Relaxed surfaces of K2Ba2Te3 (P4/nmm)

Miller indices refer to the conventional cell with roughly a = 5.1 Å, c = 22.6 Å. A slab's termination, or an adsorbate's site, needn't be the most stable one. Unless it was free, the lattice is the bulk crystal's, which may come from another functional.

A (111) slab (12 Ba, 12 K and 18 Te atoms), relaxed in r2SCAN+rVV10:
42
Lattice="7.0787 0 0 3.5393 23.4392 0 0 0 25.5883" pbc="T T F"
Te 7.079 2.374 7.872
K 3.539 3.011 7.862
Ba 7.079 5.932 8.592
Te 3.539 6.21 8.575
K 5.236 23.036 8.751
K 8.922 23.036 8.751
Ba 3.539 9.541 9.14
Te 7.079 9.458 9.058
Te 3.539 13.017 9.599
Ba 7.079 12.886 9.686
Te 7.079 16.295 10.186
Ba 3.539 16.398 10.236
Te 3.539 20.46 10.444
K 7.079 19.499 10.918
Te 3.539 1.299 11.142
K 7.079 2.24 11.377
Ba 3.539 5.434 11.925
Te 7.079 5.495 12.017
Te 3.539 8.898 12.516
Ba 7.079 8.934 12.515
K 5.248 22.37 12.794
K 8.909 22.37 12.794
Ba 3.539 12.367 13.073
Te 7.079 12.403 13.072
Te 3.539 15.807 13.572
Ba 7.079 15.867 13.663
K 3.539 19.062 14.211
Te 7.079 20.002 14.447
K 3.539 1.802 14.67
Te 7.079 0.842 15.144
Ba 7.079 4.904 15.353
Te 3.539 5.006 15.402
Ba 3.539 8.416 15.902
Te 7.079 8.284 15.989
Ba 7.079 11.761 16.448
Te 3.539 11.843 16.53
K 5.236 21.705 16.837
K 8.922 21.705 16.837
Te 7.079 15.091 17.014
Ba 3.539 15.369 16.996
K 7.079 18.291 17.727
Te 3.539 18.927 17.717

A (001) slab (4 Ba, 4 K and 6 Te atoms), relaxed in r2SCAN+rVV10 with the first 6 atoms held:
14
Lattice="5.0054 0 0 0 5.0054 0 0 0 35.8425" pbc="T T F"
Te 3.754 3.754 13.394
K 1.251 1.251 14.199
Ba 3.754 3.754 17.326
Te 1.251 1.251 17.477
Te 3.754 3.754 20.84
Ba 1.251 1.251 20.919
K 3.754 3.754 7.704
Te 1.251 1.251 8.703
K 3.754 1.251 11.047
K 1.251 3.754 11.047
Te 1.251 1.251 24.398
Ba 3.754 3.754 24.385
Ba 1.251 1.251 27.817
Te 3.754 3.754 27.884

A (211) slab (20 Ba, 20 K and 30 Te atoms), relaxed in r2SCAN+rVV10 with the first 28 atoms held:
70
Lattice="11.1924 0 0 -4.4769 23.2783 0 0 0 27.4489" pbc="T T F"
Ba 3.917 17.837 11.543
Te 0.56 3.248 11.828
Te 3.917 14.34 11.881
K 6.156 0.915 12.053
Ba 3.917 10.847 12.218
K -3.917 21.058 12.356
Te 3.917 7.42 12.549
Te 7.275 17.795 12.671
K 3.917 4.157 12.865
Ba 7.275 14.369 13.002
K 9.514 1.022 13.167
Te 7.275 10.875 13.34
Te -0.56 21.967 13.393
Ba 7.275 7.378 13.678
Ba -0.56 18.053 13.771
Te 7.275 3.464 14.056
Te -0.56 14.556 14.109
K 1.679 1.13 14.281
Ba -0.56 11.062 14.446
K 2.798 21.274 14.584
Te -0.56 7.635 14.777
Te 2.798 18.011 14.9
K -0.56 4.372 15.093
Ba 2.798 14.584 15.231
K 5.037 1.238 15.396
Te 2.798 11.091 15.568
Te 6.156 22.183 15.621
Ba 2.798 7.593 15.906
K 5.455 20.412 7.943
K 6.256 0.629 8.032
Te 5.26 17.194 8.442
Ba 5.331 13.875 8.794
Te 5.225 10.398 9
Te -2.641 21.411 8.962
K 10.849 0.791 9.289
Ba 5.356 6.996 9.476
Ba -2.717 17.654 9.462
Te 5.261 3.373 9.6
Te -2.659 14.105 9.711
Ba 8.459 10.645 10.128
K 0.463 20.76 10.3
Te 8.541 7.228 10.389
K 2.894 1.045 10.459
Te 3.794 22.161 10.476
Te 0.585 17.501 10.591
K 8.43 3.956 10.838
Ba 0.538 14.131 10.925
Te 0.581 10.637 11.188
Ba 0.523 7.208 11.612
Ba 6.192 18.223 15.837
Te 6.135 14.794 16.261
Ba 6.177 11.3 16.524
K -1.715 21.474 16.611
Te 6.131 7.93 16.858
K 8.298 1.107 16.99
Te 2.921 3.27 16.973
K 6.252 4.671 17.148
Te -1.825 18.203 17.06
Ba -1.743 14.786 17.321
Te -1.818 11.326 17.738
Te 1.454 22.058 17.849
Ba 9.432 7.777 17.987
Ba 1.36 18.435 17.973
K 0.343 1.361 18.16
Te 1.49 15.033 18.449
Te 9.357 4.02 18.487
Ba 1.385 11.556 18.655
Te 1.456 8.237 19.007
K 4.937 1.524 19.417
K 1.26 5.019 19.506

A (213) slab (20 Ba, 20 K and 30 Te atoms), relaxed in r2SCAN+rVV10 with the first 32 atoms held:
70
Lattice="11.1924 0 0 -2.2385 24.1239 0 0 0 28.4302" pbc="T T F"
Ba 0.56 8.677 11.93
Ba 3.917 12.44 12.005
Ba 7.275 16.046 12.125
Ba -0.56 19.808 12.2
K 2.798 23.124 12.404
K 2.798 2.337 12.603
Te 0.56 4.9 13.025
Te 3.917 9.133 12.963
Te 7.275 12.675 13.102
Te -0.56 16.434 13.178
Te 8.394 0.085 13.255
Te 2.798 19.976 13.317
K 6.156 2.648 13.678
K 3.917 5.985 13.876
Ba 7.275 9.3 14.08
Ba -0.56 13.063 14.155
Ba 2.798 16.669 14.275
Ba 6.156 20.432 14.35
K -1.679 23.747 14.554
K 9.514 2.96 14.753
Te -0.56 9.756 15.113
Te 7.275 5.523 15.175
Te 2.798 13.298 15.252
Te 6.156 17.057 15.328
Te 3.917 0.708 15.405
Te -1.679 20.599 15.467
K 1.679 3.271 15.828
K -0.56 6.608 16.026
Ba 2.798 9.924 16.23
Ba 6.156 13.686 16.305
Ba 9.514 17.292 16.425
Ba 1.679 21.055 16.5
Ba 8.604 18.119 8.232
K 0.785 21.832 8.273
K 3.875 1.197 8.911
Te 8.57 15.025 8.984
Te 0.547 18.64 9
Te 3.979 22.474 8.958
K 7.377 1.258 10.039
Ba 8.662 11.83 10.093
Ba 0.643 15.394 10.156
Ba 3.823 19.216 10.203
K 7.213 22.499 10.423
Te 5.247 3.649 10.689
Te 8.557 8.692 10.947
Te -0.653 23.526 10.897
Te 0.682 12.053 10.975
Te 7.272 19.285 11.035
Te 3.938 15.808 11.073
K 10.742 2.124 11.279
K 7.928 5.59 11.711
K 7.741 0.019 16.72
K 4.927 3.484 17.151
Te 6.159 10.447 17.395
Te 9.493 13.924 17.357
Te 2.891 6.206 17.533
Te 1.556 17.679 17.455
Te 4.874 21.04 17.483
Te 10.423 1.96 17.741
K 6.218 7.233 18.007
Ba 9.608 10.516 18.227
Ba 1.595 14.338 18.274
Ba 4.769 17.902 18.338
K 8.292 4.35 18.391
Te 1.691 11.092 19.43
Te 4.86 14.707 19.447
K 0.602 4.411 19.519
Te 9.452 7.258 19.472
K 1.454 7.9 20.157
Ba 4.827 11.613 20.198

A (213) slab (32 Ba, 32 K and 48 Te atoms), relaxed in r2SCAN+rVV10 with the first 32 atoms held:
112
Lattice="11.1924 0 0 -2.2385 24.1239 0 0 0 34.8802" pbc="T T F"
Te 7.275 5.523 15.175
Te 2.798 13.298 15.252
Te 6.156 17.057 15.328
Te 3.917 0.708 15.405
Te -1.679 20.599 15.467
K 1.679 3.271 15.828
K -0.56 6.608 16.026
Ba 2.798 9.924 16.23
Ba 6.156 13.686 16.305
Ba 9.514 17.292 16.425
Ba 1.679 21.055 16.5
K 7.275 0.247 16.704
K 5.037 3.583 16.903
Te 2.798 6.146 17.325
Te 6.156 10.38 17.263
Te 9.514 13.921 17.402
Te 1.679 17.68 17.478
Te 10.633 1.331 17.555
Te 5.037 21.222 17.617
K 8.394 3.895 17.978
K 6.156 7.231 18.176
Ba 9.514 10.547 18.38
Ba 1.679 14.309 18.455
Ba 5.037 17.915 18.575
Ba 8.394 21.678 18.65
K 2.798 0.87 18.854
K 0.56 4.206 19.053
Te 1.679 11.003 19.413
Te 9.514 6.769 19.475
Te 5.037 14.544 19.552
Te 8.394 18.303 19.628
Te 6.156 1.954 19.705
K 0.863 21.709 8.142
Ba 8.597 18.043 8.331
K 3.993 1.122 8.757
Te 4.049 22.397 8.842
Te 8.582 14.94 9.025
Te 0.543 18.596 9.084
K 7.515 1.174 9.85
Ba 8.69 11.735 10.15
Ba 0.637 15.328 10.232
Ba 3.834 19.164 10.25
K 7.307 22.375 10.252
Te 5.397 3.522 10.661
Te -0.565 23.455 10.74
Te 8.619 8.581 10.97
K 10.81 2.027 11.112
Te 0.685 11.991 11.08
Te 3.93 15.78 11.105
Te 7.276 19.234 11.142
K 8.151 5.459 11.715
Ba 0.576 8.603 12.172
Ba 3.899 12.414 12.169
Ba 7.246 15.932 12.164
Ba -0.548 19.832 12.247
K 2.858 23.2 12.22
K 2.846 2.216 12.364
Te 0.54 4.804 12.884
Te 8.577 0.01 13.056
Te 3.886 9.16 13.072
Te 7.28 12.62 13.134
Te -0.564 16.435 13.236
K 4.059 5.859 13.338
Te 2.794 20.031 13.346
K 6.299 2.462 13.646
Ba 7.239 9.185 14.062
Ba -0.547 13.034 14.221
Ba 2.811 16.684 14.307
Ba 6.168 20.476 14.387
K -1.626 23.772 14.511
K 9.54 2.92 14.643
Te -0.575 9.767 15.196
Te 0.575 21.834 19.684
K 3.891 4.557 20.237
K 1.626 7.829 20.369
Ba 5.024 11.125 20.493
Ba 8.381 14.918 20.573
Ba 0.547 18.567 20.659
Ba 3.953 22.417 20.818
K 7.132 5.015 21.234
K 9.372 1.619 21.542
Te 8.399 11.571 21.534
Te 0.564 15.167 21.644
Te 3.913 18.982 21.746
Te 4.854 7.468 21.824
Te 7.306 22.442 21.808
Te 1.699 2.673 21.996
K 10.585 5.261 22.516
Ba 0.548 11.769 22.634
K 8.334 8.401 22.66
Ba 3.946 15.67 22.716
Ba 7.294 19.188 22.711
Ba -0.576 22.998 22.708
K 5.28 2.019 23.165
Te 3.916 12.368 23.739
K 2.62 5.45 23.768
Te 7.262 15.821 23.776
Te -0.685 19.611 23.8
Te 2.573 23.021 23.91
Te 0.565 8.146 24.141
Te 8.034 3.955 24.22
K 3.886 9.226 24.628
Ba 7.358 12.437 24.63
Ba -0.637 16.273 24.649
Ba 2.503 19.867 24.73
K 5.916 6.304 25.03
Te -0.543 13.006 25.796
Te 2.611 16.661 25.856
Te 7.143 9.205 26.038
K 9.438 6.356 26.123
Ba 2.596 13.559 26.549
K -0.863 9.893 26.739

A (223) slab (24 Ba, 24 K and 36 Te atoms), relaxed in r2SCAN+rVV10 with the first 36 atoms held:
84
Lattice="7.0787 0 0 3.5393 47.5417 0 0 0 27.6742" pbc="T T F"
K 7.079 19.12 11.848
Te 3.539 19.905 12.028
Ba 3.539 35.945 12.072
Te 7.079 36.022 12.09
Ba 3.539 4.933 12.228
Te 7.079 5.079 12.262
K 5.309 45.961 12.551
K 8.848 45.961 12.551
Te 3.539 39.3 12.841
Ba 7.079 39.447 12.874
Te 3.539 8.358 13.013
Ba 7.079 8.435 13.031
Te 7.079 24.475 13.075
K 3.539 25.26 13.255
K 3.539 42.496 13.573
Ba 3.539 11.779 13.797
Te 7.079 11.856 13.815
Te 7.079 43.28 13.753
Ba 7.079 28.309 13.953
Te 3.539 28.455 13.987
K 1.77 21.795 14.276
K 5.309 21.795 14.276
Te 3.539 15.134 14.566
Ba 7.079 15.281 14.599
Te 7.079 31.733 14.738
Te 7.079 0.309 14.8
Ba 3.539 31.811 14.756
K 3.539 1.094 14.98
K 3.539 18.33 15.298
Te 7.079 19.114 15.478
Te 3.539 35.232 15.54
Ba 7.079 35.154 15.522
Ba 7.079 4.142 15.678
Te 3.539 4.289 15.712
K 5.309 45.17 16.001
K 8.848 45.17 16.001
Te 7.079 2.345 7.865
K 3.539 2.948 7.899
K 5.253 47.128 8.625
K 8.904 47.128 8.625
Ba 7.079 5.766 8.909
Te 3.539 6.012 8.944
Te 7.079 9.223 9.609
Ba 3.539 9.275 9.703
Te 3.539 25.52 9.741
K 7.079 26.188 9.753
Te 3.539 44.501 10.036
K 7.079 43.228 10.241
Te 3.539 12.696 10.386
Ba 7.079 12.564 10.464
K 1.841 22.767 10.542
K 5.238 22.767 10.542
Ba 3.539 29.078 10.624
Te 7.079 29.322 10.638
Te 7.079 15.935 11.138
Te 3.539 1.003 11.213
Ba 3.539 15.985 11.291
Te 3.539 32.545 11.309
K 7.079 1.882 11.399
Ba 7.079 32.602 11.418
Te 7.079 38.572 16.224
Ba 3.539 7.659 16.363
Ba 3.539 38.838 16.366
Te 7.079 7.492 16.455
K 7.079 24.487 16.582
Te 3.539 23.445 16.771
K 7.079 41.792 17.049
Te 3.539 42.514 17.016
Ba 7.079 10.934 17.124
Te 3.539 11.004 17.22
Ba 3.539 27.61 17.287
Te 7.079 27.652 17.395
Te 7.079 14.203 17.895
Ba 3.539 14.462 17.922
K 1.819 20.684 18.089
K 5.259 20.684 18.089
Ba 7.079 30.992 18.078
Te 3.539 30.918 18.175
K 7.079 17.308 18.83
Te 3.539 17.94 18.847
Ba 3.539 34.39 18.834
Te 7.079 34.324 18.945
Ba 7.079 37.6 19.505
Te 3.539 37.718 19.643

A (112) slab (16 Ba, 16 K and 24 Te atoms), relaxed in r2SCAN+rVV10 with the first 26 atoms held:
56
Lattice="7.0787 0 0 0 24.2276 0 0 0 30.2055" pbc="T T F"
Ba 3.539 15.639 12.151
K 1.77 22.159 12.292
K 5.309 22.159 12.292
Ba 3.539 4.452 12.434
Te 0 4.596 12.478
K 0 18.63 13.065
Te 3.539 19.4 13.3
Te 3.539 7.812 13.461
Ba 0 7.888 13.484
Te 0 11.245 14.509
Ba 3.539 11.169 14.486
Te 0 23.884 14.67
K 3.539 0.427 14.905
Te 3.539 14.461 15.492
Ba 0 14.605 15.536
K 1.77 21.125 15.677
K 5.309 21.125 15.677
Ba 0 3.418 15.819
Te 3.539 3.562 15.863
K 3.539 17.596 16.45
Te 0 18.366 16.685
Te 0 6.778 16.845
Ba 3.539 6.854 16.869
Ba 0 10.135 17.871
Te 3.539 10.211 17.894
Te 3.539 22.85 18.055
Te 0 2.189 7.907
K 3.539 2.775 8.003
K 1.71 23.601 8.461
K 5.368 23.601 8.461
Ba 0 5.517 9.183
Te 3.539 5.772 9.248
Te 0 20.875 9.688
K 3.539 19.578 9.796
Te 0 8.928 10.136
Ba 3.539 8.973 10.234
Te 3.539 0.617 11.124
Te 3.539 12.366 11.141
Ba 0 12.195 11.222
K 0 1.457 11.407
Te 0 15.519 12.093
K 0 23.744 18.089
Te 0 13.424 18.871
Ba 3.539 13.691 19.018
Ba 3.539 2.499 19.085
Te 0 2.548 19.211
K 1.827 19.975 19.343
K 5.252 19.975 19.343
K 0 16.577 19.793
Te 3.539 17.216 19.955
Ba 0 5.82 20.125
Te 3.539 5.732 20.208
Ba 3.539 9.135 21.127
Te 0 9.062 21.227
Ba 0 12.275 22.072
Te 3.539 12.373 22.213

A (112) slab (16 Ba, 16 K and 24 Te atoms), relaxed in r2SCAN+rVV10 with the first 20 atoms held:
56
Lattice="7.0787 0 0 0 24.2276 0 0 0 29.3396" pbc="T T F"
Te 3.539 19.4 12.292
Te 3.539 7.812 12.453
Ba 0 7.888 12.476
Te 0 11.245 13.502
Ba 3.539 11.169 13.478
Te 0 23.884 13.662
K 3.539 0.427 13.897
Te 3.539 14.461 14.484
Ba 0 14.605 14.528
K 1.77 21.125 14.67
K 5.309 21.125 14.67
Ba 0 3.418 14.811
Te 3.539 3.562 14.855
K 3.539 17.596 15.442
Te 0 18.366 15.677
Te 0 6.778 15.838
Ba 3.539 6.854 15.861
Ba 0 10.135 16.863
Te 3.539 10.211 16.887
Te 3.539 22.85 17.047
K 2.06 23.645 7.509
Te 3.506 5.672 8.08
Ba 7.047 5.787 8.282
Te 0.257 20.948 8.634
K 3.678 19.584 8.743
Te 7.063 8.989 9.125
Ba 3.524 8.918 9.224
Te 3.53 12.306 10.14
Te 3.44 0.92 10.236
Ba 7.07 12.248 10.233
K 6.974 1.388 10.644
K 5.318 22.361 10.934
Te 7.067 15.511 11.15
K 1.855 22.301 11.237
Ba 3.502 4.367 11.298
Ba 3.53 15.546 11.342
Te 7.045 4.598 11.457
K 0.025 18.748 11.796
K 7.054 23.503 17.544
Te 0.033 13.425 17.883
Ba 3.548 2.477 17.997
Ba 3.576 13.656 18.041
K 5.224 19.95 18.103
Te 0.012 2.512 18.189
K 1.76 19.889 18.405
K 0.105 16.635 18.696
Ba 0.009 5.775 19.107
Te 3.639 17.103 19.103
Te 3.549 5.717 19.2
Ba 3.555 9.105 20.115
Te 0.016 9.034 20.215
K 3.401 22.666 20.597
Te 6.822 21.303 20.706
Ba 0.031 12.236 21.057
Te 3.572 12.351 21.26
K 5.019 18.605 21.83

A (323) slab (32 Ba, 32 K and 48 Te atoms), relaxed in r2SCAN+rVV10 with the first 46 atoms held:
112
Lattice="18.0472 0 0 2.7765 23.5417 0 0 0 27.9257" pbc="T T F"
Ba 12.841 7.59 11.828
Ba 16.312 11.249 11.875
Ba 19.782 14.748 11.951
Ba 5.206 18.407 11.999
K 8.677 21.609 12.129
K 0.347 1.289 12.255
Te 12.841 3.72 12.523
Te 16.312 7.861 12.484
Te 1.735 11.294 12.572
Te 5.206 14.949 12.621
Te 8.677 18.382 12.709
Te 12.147 22.524 12.67
K 3.818 1.412 12.938
K 16.312 4.635 13.064
Ba 1.735 7.836 13.194
Ba 5.206 11.495 13.241
Ba 8.677 14.994 13.318
Ba 12.147 18.653 13.365
K 15.618 21.854 13.495
K 7.288 1.535 13.621
Te 1.735 3.965 13.89
Te 5.206 8.107 13.851
Te 8.677 11.54 13.939
Te 12.147 15.195 13.987
Te 19.088 22.769 14.036
Te 15.618 18.628 14.075
K 10.759 1.658 14.304
K 5.206 4.88 14.43
Ba 8.677 8.082 14.56
Ba 12.147 11.74 14.608
Ba 15.618 15.24 14.684
Ba 19.088 18.898 14.732
K 4.512 22.1 14.862
K 14.229 1.781 14.988
Te 12.147 8.352 15.217
Te 8.677 4.211 15.256
Te 15.618 11.785 15.305
Te 19.088 15.44 15.353
Te 4.512 18.873 15.442
Te 7.982 23.015 15.402
K 17.7 1.903 15.671
K 12.147 5.126 15.797
Ba 15.618 8.327 15.927
Ba 19.088 11.986 15.974
Ba 4.512 15.485 16.051
Ba 7.982 19.144 16.098
K 15.492 0.614 7.764
Ba 2.752 17.163 8.203
K 6.276 21.032 8.418
Te 2.68 13.981 8.622
Te 5.945 17.617 8.626
Te 9.56 21.26 8.586
K 6.355 0.955 9.069
Ba 2.832 10.692 9.382
Ba 6.087 14.218 9.389
Ba 9.465 17.956 9.396
K 17.368 6.281 9.498
K 12.822 21.101 9.459
Te 17.194 2.879 9.569
Te 2.562 7.388 9.845
Te 16.417 21.939 9.76
Te 6.094 10.744 9.897
Te 9.47 14.415 9.94
Te 12.898 17.816 10.059
K 2.501 4.022 10.337
K 11.344 0.922 10.564
Ba 5.973 7.234 10.633
Ba 9.47 11.006 10.652
Ba 12.876 14.501 10.71
Ba 16.196 18.232 10.767
K 19.807 21.502 10.927
Te 5.959 3.626 11.115
Te 9.434 7.645 11.138
Te 12.93 11.01 11.177
Te 19.729 18.143 11.208
Te 16.33 14.709 11.301
K 14.878 1.228 11.375
Te 5.173 22.081 11.435
K 9.348 4.438 11.898
K 11.476 22.297 16.027
Te 15.651 4.653 16.49
K 3.169 1.965 16.55
Te 4.493 12.025 16.624
Te 1.095 8.592 16.718
Te 7.893 15.724 16.748
Te 11.39 19.09 16.787
Te 14.865 23.109 16.811
K 1.016 5.232 16.999
Ba 4.628 8.502 17.159
Ba 7.948 12.233 17.215
Ba 11.354 15.728 17.274
Ba 14.851 19.5 17.292
K 6.704 2.271 17.362
K 18.322 22.713 17.589
Te 7.926 8.918 17.867
Te 11.354 12.32 17.986
Te 14.73 15.99 18.028
Te 18.262 19.347 18.081
Te 4.406 4.796 18.165
Te 0.853 0.314 18.356
K 3.455 20.454 18.428
K 8.002 5.634 18.467
Ba 11.359 8.778 18.53
Ba 14.737 12.516 18.537
Ba 17.991 16.043 18.544
K 11.692 2.238 18.857
Te 11.263 5.474 19.34
Te 14.878 9.118 19.299
Te 18.143 12.754 19.304
K 14.548 5.702 19.507
Ba 18.072 9.572 19.723
K 2.555 2.579 20.161

A (114) slab (16 Ba, 16 K and 24 Te atoms), relaxed in r2SCAN+rVV10 with the first 32 atoms held:
56
Lattice="7.0787 0 0 0 27.1532 0 0 0 32.4462" pbc="T T F"
Ba 3.539 2.588 12.971
Te 0 2.717 13.049
Ba 0 10.427 13.612
Te 3.539 10.495 13.654
Te 0 24.54 13.94
K 3.539 18.007 14.096
K 1.77 21.617 14.228
K 5.309 21.617 14.228
K 3.539 25.227 14.36
Te 0 18.694 14.516
Te 3.539 5.586 14.803
Ba 0 5.654 14.844
Te 0 13.364 15.407
Ba 3.539 13.493 15.486
Ba 0 0.743 15.991
Te 3.539 0.871 16.069
Ba 3.539 8.581 16.633
Te 0 8.649 16.674
Te 3.539 22.695 16.961
K 0 16.162 17.116
K 1.77 19.772 17.248
K 5.309 19.772 17.248
K 0 23.382 17.38
Te 3.539 16.849 17.536
Te 0 3.741 17.823
Ba 3.539 3.809 17.864
Te 3.539 11.519 18.427
Ba 0 11.647 18.506
Ba 3.539 26.051 19.011
Te 0 26.179 19.089
Ba 0 6.736 19.653
Te 3.539 6.804 19.694
K 1.709 25.811 7.743
K 5.37 25.811 7.743
Te 0 1.52 7.925
K 3.539 2.089 8.179
K 3.539 21.472 8.153
Te 0 22.806 8.244
Ba 0 4.417 10.073
Te 3.539 4.629 10.189
Te 3.539 26.456 10.622
K 0 19.687 11.049
K 1.744 23.63 11.074
K 5.335 23.63 11.074
K 0 0.016 11.164
Te 3.539 20.668 11.472
Te 0 7.469 11.826
Ba 3.539 7.48 11.952
Te 3.539 1.864 20.817
Ba 0 1.998 20.764
Ba 3.539 9.738 21.42
Te 0 9.8 21.438
Te 0 4.892 22.641
Ba 3.539 4.95 22.579
Ba 0 7.881 24.192
Te 3.539 7.894 24.333

A (113) slab (16 Ba, 16 K and 24 Te atoms), relaxed in r2SCAN+rVV10 with the first 33 atoms held:
56
Lattice="7.0787 0 0 3.5393 25.4874 0 0 0 31.5138" pbc="T T F"
Te 7.079 19.67 12.382
Te 3.539 11.426 12.497
Ba 7.079 11.354 12.464
Ba 3.539 3.495 12.756
Te 7.079 3.632 12.819
Te 7.079 14.484 13.898
Ba 3.539 14.62 13.961
Te 3.539 6.689 14.22
Ba 7.079 6.761 14.253
Te 3.539 23.932 14.335
K 7.079 24.664 14.67
K 5.309 21.064 14.967
K 8.848 21.064 14.967
K 7.079 17.464 15.264
Te 3.539 18.196 15.599
Ba 3.539 9.88 15.682
Te 7.079 9.952 15.715
Ba 7.079 2.02 15.974
Te 3.539 2.157 16.036
Te 3.539 13.009 17.116
Ba 7.079 13.146 17.179
Te 7.079 5.214 17.437
Ba 3.539 5.287 17.47
Te 7.079 22.458 17.553
K 3.539 23.19 17.888
K 5.309 19.59 18.185
K 8.848 19.59 18.185
K 3.539 15.989 18.482
Te 7.079 16.721 18.817
Ba 7.079 8.405 18.899
Te 3.539 8.477 18.933
Ba 3.539 0.546 19.191
Te 7.079 0.683 19.254
Te 7.079 1.79 7.906
K 3.539 2.39 8.087
K 5.246 24.405 8.068
K 8.912 24.405 8.068
Te 3.539 21.469 8.941
K 7.079 20.072 8.994
Ba 7.079 4.949 9.659
Te 3.539 5.18 9.746
Te 7.079 25.409 10.841
Te 7.079 8.202 11.036
Ba 3.539 8.22 11.159
K 7.079 0.702 11.299
K 5.305 22.638 11.622
K 8.852 22.638 11.622
K 3.539 18.873 11.915
Ba 3.539 11.547 20.349
Te 7.079 11.599 20.321
Te 3.539 3.7 20.628
Ba 7.079 3.828 20.563
Ba 3.539 6.959 22.019
Te 7.079 6.912 22.086
Ba 7.079 10.055 23.29
Te 3.539 10.076 23.44

A (214) slab (20 Ba, 20 K and 30 Te atoms), relaxed in r2SCAN+rVV10 with the first 28 atoms held:
70
Lattice="11.1924 0 0 4.4769 24.8403 0 0 0 27.1016" pbc="T T F"
Te 2.798 14.175 11.588
Te 10.633 10.635 11.756
K 9.514 3.833 11.985
K 0.56 0.492 12.076
Te 7.275 6.423 12.184
Ba 12.871 22.011 12.159
Ba 9.514 18.256 12.411
Ba 6.156 14.653 12.603
Te 3.917 1.646 12.83
K 10.633 7.577 12.938
Ba 2.798 10.898 12.854
K 1.679 4.236 13.029
Te 5.037 22.274 13.258
Te 12.871 18.734 13.426
Te 9.514 14.982 13.676
Te 6.156 11.442 13.844
K 5.037 4.64 14.073
K 7.275 1.299 14.164
Ba 8.394 22.818 14.247
Te 2.798 7.23 14.272
Ba 5.037 19.063 14.499
Ba 12.871 15.46 14.691
Te 10.633 2.453 14.918
Ba 9.514 11.705 14.942
K 6.156 8.384 15.026
K 8.394 5.043 15.117
Te 11.752 23.081 15.346
Te 8.394 19.541 15.514
K 14.219 23.701 8.072
K 10.595 2.376 8.404
Ba 10.847 19.976 8.359
Te 6.225 24.404 8.689
Ba 4.266 12.916 8.801
Te 13.986 20.592 9.068
Te 10.908 16.975 9.379
K 2.902 2.544 9.522
Te 7.343 13.207 9.627
Te 4.1 9.935 9.82
Te 11.954 4.976 9.968
Ba 6.068 21.257 10.221
K 9.454 24.536 10.151
Ba 14.087 17.495 10.545
Te 8.304 0.768 10.552
Ba 10.5 13.816 10.621
K 6.269 3.499 10.683
K 3.46 6.937 10.841
Ba 7.321 9.982 10.945
Te 9.518 21.393 11.056
Te 6.185 17.98 11.384
Te 5.008 15.736 15.718
Te 12.867 12.323 16.045
Ba 15.064 23.734 16.157
K 3.255 1.938 16.261
K 11.639 5.376 16.419
Ba 11.885 19.9 16.481
Te 9.604 8.108 16.55
Ba 8.298 16.221 16.557
Ba 5.125 12.459 16.881
K 1.739 9.18 16.951
Te 5.954 3.899 17.133
Te 7.092 23.781 17.281
Te 3.849 20.509 17.474
K 3.813 6.331 17.58
Te 11.477 16.741 17.723
Te 8.398 13.124 18.033
Ba 6.926 20.8 18.301
Te 4.967 9.312 18.413
K 7.313 6.5 18.697
Ba 11.537 13.74 18.742
K 8.165 10.015 19.029
